Relaxed structures from a DFT study of HN(CH3)2 adsorbed on Al/Ni-terminated NiAl(110)

They can include metastable forms and reference structures, such as a clean host or a free molecule. Learned potentials proposed many of the starting structures, and made any amorphous part.

A slab (Al32C2H7NNi32), relaxed in rev-vdW-DF2 with the first 32 atoms held:
74
Lattice="9.9787 0 0 -3.3262 9.408 0 0 0 22.5" pbc="T T F"
Ni 0 0 6
Al 2.495 0 6
Ni 4.989 0 6
Al 7.484 0 6
Al -0.832 2.352 6
Ni 1.663 2.352 6
Al 4.158 2.352 6
Ni 6.652 2.352 6
Ni -1.663 4.704 6
Al 0.832 4.704 6
Ni 3.326 4.704 6
Al 5.821 4.704 6
Al -2.495 7.056 6
Ni 0 7.056 6
Al 2.495 7.056 6
Ni 4.989 7.056 6
Al 0.832 1.176 8.037
Ni 3.326 1.176 8.037
Al 5.821 1.176 8.037
Ni 8.316 1.176 8.037
Ni 0 3.528 8.037
Al 2.495 3.528 8.037
Ni 4.989 3.528 8.037
Al 7.484 3.528 8.037
Al -0.832 5.88 8.037
Ni 1.663 5.88 8.037
Al 4.158 5.88 8.037
Ni 6.653 5.88 8.037
Ni -1.663 8.232 8.037
Al 0.832 8.232 8.037
Ni 3.326 8.232 8.037
Al 5.821 8.232 8.037
Ni 0.003 0.003 10.024
Ni 4.989 0.001 10.023
Al 7.488 0.001 10.05
Al 4.155 2.35 10.049
Ni 1.662 2.352 10.024
Ni 6.655 2.35 10.023
Ni -1.66 4.705 10.025
Ni -0.002 7.054 10.028
Al -0.833 2.353 10.058
Al 0.833 4.702 10.053
Ni 3.341 4.72 10.054
Al 5.824 4.704 10.06
Ni 4.975 7.035 10.06
Al -2.495 7.06 10.051
Al 2.492 7.055 10.059
Al -0.83 9.407 10.059
Ni 3.327 1.177 11.98
Ni 8.313 1.179 11.981
Ni -0.004 3.529 11.982
Ni 4.989 3.524 11.96
Ni 1.66 5.882 11.973
Ni 6.657 5.884 11.967
Ni -1.661 8.231 11.983
Ni 3.328 8.235 11.962
Al 5.821 1.176 12.146
Al 2.486 3.525 12.126
Al 5.828 8.241 12.123
Al 0.832 1.177 12.155
Al 7.478 3.533 12.156
Al -0.833 5.879 12.156
Al 0.835 8.232 12.152
Al 4.142 5.874 12.402
N 4.364 5.904 14.52
H 5.371 6.126 14.55
H 4.769 3.834 14.689
H 3.831 7.944 14.727
H 3.106 4.321 15.119
H 2.543 6.78 15.117
C 4.166 4.602 15.195
C 3.619 6.981 15.213
H 4.448 4.667 16.258
H 3.897 7.026 16.279

A slab (Al32C2H7NNi32), relaxed in rev-vdW-DF2 with the first 32 atoms held:
74
Lattice="9.9787 0 0 -3.3262 9.408 0 0 0 22.5" pbc="T T F"
Ni 0 0 6
Al 2.495 0 6
Ni 4.989 0 6
Al 7.484 0 6
Al -0.832 2.352 6
Ni 1.663 2.352 6
Al 4.158 2.352 6
Ni 6.652 2.352 6
Ni -1.663 4.704 6
Al 0.832 4.704 6
Ni 3.326 4.704 6
Al 5.821 4.704 6
Al -2.495 7.056 6
Ni 0 7.056 6
Al 2.495 7.056 6
Ni 4.989 7.056 6
Al 0.832 1.176 8.037
Ni 3.326 1.176 8.037
Al 5.821 1.176 8.037
Ni 8.316 1.176 8.037
Ni 0 3.528 8.037
Al 2.495 3.528 8.037
Ni 4.989 3.528 8.037
Al 7.484 3.528 8.037
Al -0.832 5.88 8.037
Ni 1.663 5.88 8.037
Al 4.158 5.88 8.037
Ni 6.653 5.88 8.037
Ni -1.663 8.232 8.037
Al 0.832 8.232 8.037
Ni 3.326 8.232 8.037
Al 5.821 8.232 8.037
Ni 4.989 0 10.024
Ni 1.667 2.353 10.025
Ni 3.324 4.702 10.028
Al -2.491 7.057 10.049
Ni 0.003 7.058 10.024
Ni 4.989 7.056 10.023
Ni -3.324 9.406 10.023
Al 4.155 9.406 10.049
Al 2.494 0.001 10.058
Al 4.159 2.35 10.053
Al -0.829 2.352 10.06
Ni 6.667 2.368 10.053
Al 0.831 4.708 10.051
Al 5.818 4.703 10.06
Ni 8.301 4.683 10.06
Al 2.496 7.055 10.059
Ni 3.322 1.177 11.982
Ni 8.315 1.171 11.96
Ni 0.005 3.533 11.967
Ni 4.986 3.53 11.973
Ni 1.665 5.879 11.983
Ni 6.655 5.883 11.962
Ni -1.665 8.235 11.98
Ni 3.328 8.233 11.98
Al 5.812 1.173 12.126
Al -0.824 5.889 12.123
Al 5.821 8.232 12.146
Al 0.825 1.182 12.156
Al 2.493 3.528 12.156
Al 4.161 5.88 12.152
Al 0.832 8.233 12.155
Al 7.468 3.521 12.402
N 7.692 3.553 14.524
H -1.28 3.775 14.554
H 8.099 1.484 14.696
H 7.159 5.593 14.728
H 6.435 1.968 15.121
H 5.87 4.428 15.116
C 7.495 2.251 15.199
C 6.946 4.63 15.214
H 7.775 2.317 16.263
H 7.221 4.675 16.28

A slab (Al32C2H7NNi32), relaxed in rev-vdW-DF2 with the first 32 atoms held:
74
Lattice="9.9787 0 0 -3.3262 9.408 0 0 0 22.5" pbc="T T F"
Ni 0 0 6
Al 2.495 0 6
Ni 4.989 0 6
Al 7.484 0 6
Al -0.832 2.352 6
Ni 1.663 2.352 6
Al 4.158 2.352 6
Ni 6.652 2.352 6
Ni -1.663 4.704 6
Al 0.832 4.704 6
Ni 3.326 4.704 6
Al 5.821 4.704 6
Al -2.495 7.056 6
Ni 0 7.056 6
Al 2.495 7.056 6
Ni 4.989 7.056 6
Al 0.832 1.176 8.037
Ni 3.326 1.176 8.037
Al 5.821 1.176 8.037
Ni 8.316 1.176 8.037
Ni 0 3.528 8.037
Al 2.495 3.528 8.037
Ni 4.989 3.528 8.037
Al 7.484 3.528 8.037
Al -0.832 5.88 8.037
Ni 1.663 5.88 8.037
Al 4.158 5.88 8.037
Ni 6.653 5.88 8.037
Ni -1.663 8.232 8.037
Al 0.832 8.232 8.037
Ni 3.326 8.232 8.037
Al 5.821 8.232 8.037
Ni 4.99 0 10.023
Al 4.157 2.356 10.049
Ni 6.65 2.353 10.023
Ni -1.664 4.707 10.025
Ni 3.328 4.707 10.024
Ni -0.001 7.053 10.028
Ni 4.989 7.055 10.024
Al 4.157 9.405 10.049
Ni 0.01 0.019 10.054
Ni 1.648 2.331 10.06
Al -0.832 2.355 10.06
Al 0.835 4.705 10.051
Al 5.822 4.704 10.058
Al 2.493 7.057 10.059
Al 7.481 7.056 10.053
Al -0.832 9.405 10.06
Ni 3.329 1.179 11.962
Ni 8.311 1.174 11.96
Ni 0.003 3.534 11.968
Ni 4.993 3.527 11.98
Ni 1.661 5.882 11.983
Ni 6.655 5.876 11.982
Ni -1.661 8.229 11.973
Ni 3.327 8.234 11.98
Al 5.821 1.176 12.146
Al 2.501 3.538 12.124
Al 5.821 8.223 12.127
Al 7.491 3.524 12.156
Al -0.831 5.878 12.156
Al 4.159 5.881 12.155
Al 0.83 8.235 12.152
Al 0.83 1.159 12.402
N 0.79 1.376 14.524
H 0.688 2.402 14.558
H 8.676 1.115 14.694
H 2.894 1.504 14.729
H 6.329 9.094 15.121
H -1.138 9.324 15.112
C 9.593 0.781 15.198
C 2.045 1 15.213
H 9.566 1.068 16.262
H 2.003 1.272 16.281

A slab (Al32C2H7NNi32), relaxed in rev-vdW-DF2 with the first 32 atoms held:
74
Lattice="9.9787 0 0 -3.3262 9.408 0 0 0 22.5" pbc="T T F"
Ni 0 0 6
Al 2.495 0 6
Ni 4.989 0 6
Al 7.484 0 6
Al -0.832 2.352 6
Ni 1.663 2.352 6
Al 4.158 2.352 6
Ni 6.652 2.352 6
Ni -1.663 4.704 6
Al 0.832 4.704 6
Ni 3.326 4.704 6
Al 5.821 4.704 6
Al -2.495 7.056 6
Ni 0 7.056 6
Al 2.495 7.056 6
Ni 4.989 7.056 6
Al 0.832 1.176 8.037
Ni 3.326 1.176 8.037
Al 5.821 1.176 8.037
Ni 8.316 1.176 8.037
Ni 0 3.528 8.037
Al 2.495 3.528 8.037
Ni 4.989 3.528 8.037
Al 7.484 3.528 8.037
Al -0.832 5.88 8.037
Ni 1.663 5.88 8.037
Al 4.158 5.88 8.037
Ni 6.653 5.88 8.037
Ni -1.663 8.232 8.037
Al 0.832 8.232 8.037
Ni 3.326 8.232 8.037
Al 5.821 8.232 8.037
Ni 0.003 0.001 10.025
Ni 1.661 2.35 10.028
Ni -1.661 4.707 10.024
Ni 3.326 4.705 10.023
Al 5.825 4.705 10.049
Ni -0.001 7.056 10.024
Al 2.492 7.054 10.049
Ni 4.991 7.055 10.023
Ni 5.003 0.016 10.054
Al 7.487 0 10.06
Ni 6.638 2.331 10.06
Al -0.832 2.356 10.051
Al 4.155 2.351 10.06
Al 0.833 4.703 10.059
Al -2.496 7.058 10.058
Al -0.83 9.406 10.053
Ni 3.322 1.178 11.973
Ni 8.32 1.181 11.968
Ni 0.002 3.527 11.983
Ni 4.991 3.532 11.962
Ni 1.664 5.881 11.98
Ni 6.65 5.883 11.98
Ni -1.668 8.234 11.982
Ni 3.325 8.228 11.96
Al 7.491 3.537 12.123
Al 4.157 5.881 12.146
Al 0.822 8.229 12.127
Al 0.829 1.176 12.156
Al 2.498 3.528 12.152
Al -0.831 5.882 12.155
Al 5.815 8.238 12.156
Al 5.805 1.17 12.402
N 6.023 1.205 14.525
H 7.026 1.444 14.558
H 5.457 3.236 14.728
H 3.135 8.55 14.697
H 4.186 2.051 15.112
H 1.463 9.01 15.122
C 5.258 2.27 15.213
C 2.518 9.309 15.2
H 5.529 2.32 16.28
H 2.797 9.379 16.264

A slab (Al32C2H7NNi32), relaxed in rev-vdW-DF2 with the first 32 atoms held:
74
Lattice="9.9787 0 0 -3.3262 9.408 0 0 0 22.5" pbc="T T F"
Ni 0 0 6
Al 2.495 0 6
Ni 4.989 0 6
Al 7.484 0 6
Al -0.832 2.352 6
Ni 1.663 2.352 6
Al 4.158 2.352 6
Ni 6.652 2.352 6
Ni -1.663 4.704 6
Al 0.832 4.704 6
Ni 3.326 4.704 6
Al 5.821 4.704 6
Al -2.495 7.056 6
Ni 0 7.056 6
Al 2.495 7.056 6
Ni 4.989 7.056 6
Al 0.832 1.176 8.037
Ni 3.326 1.176 8.037
Al 5.821 1.176 8.037
Ni 8.316 1.176 8.037
Ni 0 3.528 8.037
Al 2.495 3.528 8.037
Ni 4.989 3.528 8.037
Al 7.484 3.528 8.037
Al -0.832 5.88 8.037
Ni 1.663 5.88 8.037
Al 4.158 5.88 8.037
Ni 6.653 5.88 8.037
Ni -1.663 8.232 8.037
Al 0.832 8.232 8.037
Ni 3.326 8.232 8.037
Al 5.821 8.232 8.037
Ni 5.001 0 10.016
Ni 1.652 2.353 10.016
Ni 6.649 2.354 10.03
Ni -1.659 4.694 10.017
Ni 3.322 4.707 10.048
Ni 0.004 7.053 10.049
Ni 4.985 7.067 10.016
Ni -3.323 9.405 10.03
Al 2.495 0.002 10.052
Al 7.488 0.006 10.054
Al 9.143 2.347 10.053
Al 4.157 2.35 10.052
Al 0.85 4.73 10.118
Al 5.823 4.705 10.052
Al 2.476 7.029 10.116
Al 7.483 7.055 10.052
Ni 3.325 1.179 11.979
Ni 8.316 1.177 11.991
Ni -0.026 3.491 11.982
Ni 4.978 3.534 11.98
Ni 6.657 5.88 11.98
Ni -1.654 8.223 11.979
Ni 3.351 8.267 11.981
Al 2.482 3.492 12.1
Al -0.861 5.856 12.101
Al 4.196 5.9 12.095
Al 0.838 8.274 12.094
Al 0.834 1.164 12.164
Al 5.818 1.185 12.165
Al 7.472 3.526 12.164
Al 5.831 8.232 12.165
Ni 1.661 5.877 12.259
N 1.761 6.017 14.451
H 2.367 6.847 14.485
H 3.443 4.749 14.72
H 0.043 7.236 14.72
H 1.855 3.992 15.026
H -0.197 5.494 15.028
C 2.446 4.912 15.151
C 0.502 6.335 15.151
H 2.548 5.126 16.23
H 0.675 6.498 16.23
